Relaxed crystal structures

RbNa3Li2Sb2 (R-3m), relaxed in r2SCAN+rVV10:
{"group": "R-3m", "cell": {"a": 5.021, "c": 29.574}, "sites": [["Rb", "3a", 0, 0, 0], ["Na", "3b", 0, 0, 0.5], ["Na", "6c", 0, 0, 0.1268], ["Li", "6c", 0, 0, 0.4048], ["Sb", "6c", 0, 0, 0.2428]]}

RbNaLi4Sb2 (R-3m), relaxed in r2SCAN+rVV10:
{"group": "R-3m", "cell": {"a": 4.754, "c": 29.554}, "sites": [["Rb", "3a", 0, 0, 0], ["Na", "3b", 0, 0, 0.5], ["Li", "6c", 0, 0, 0.1247], ["Li", "6c", 0, 0, 0.4094], ["Sb", "6c", 0, 0, 0.237]]}
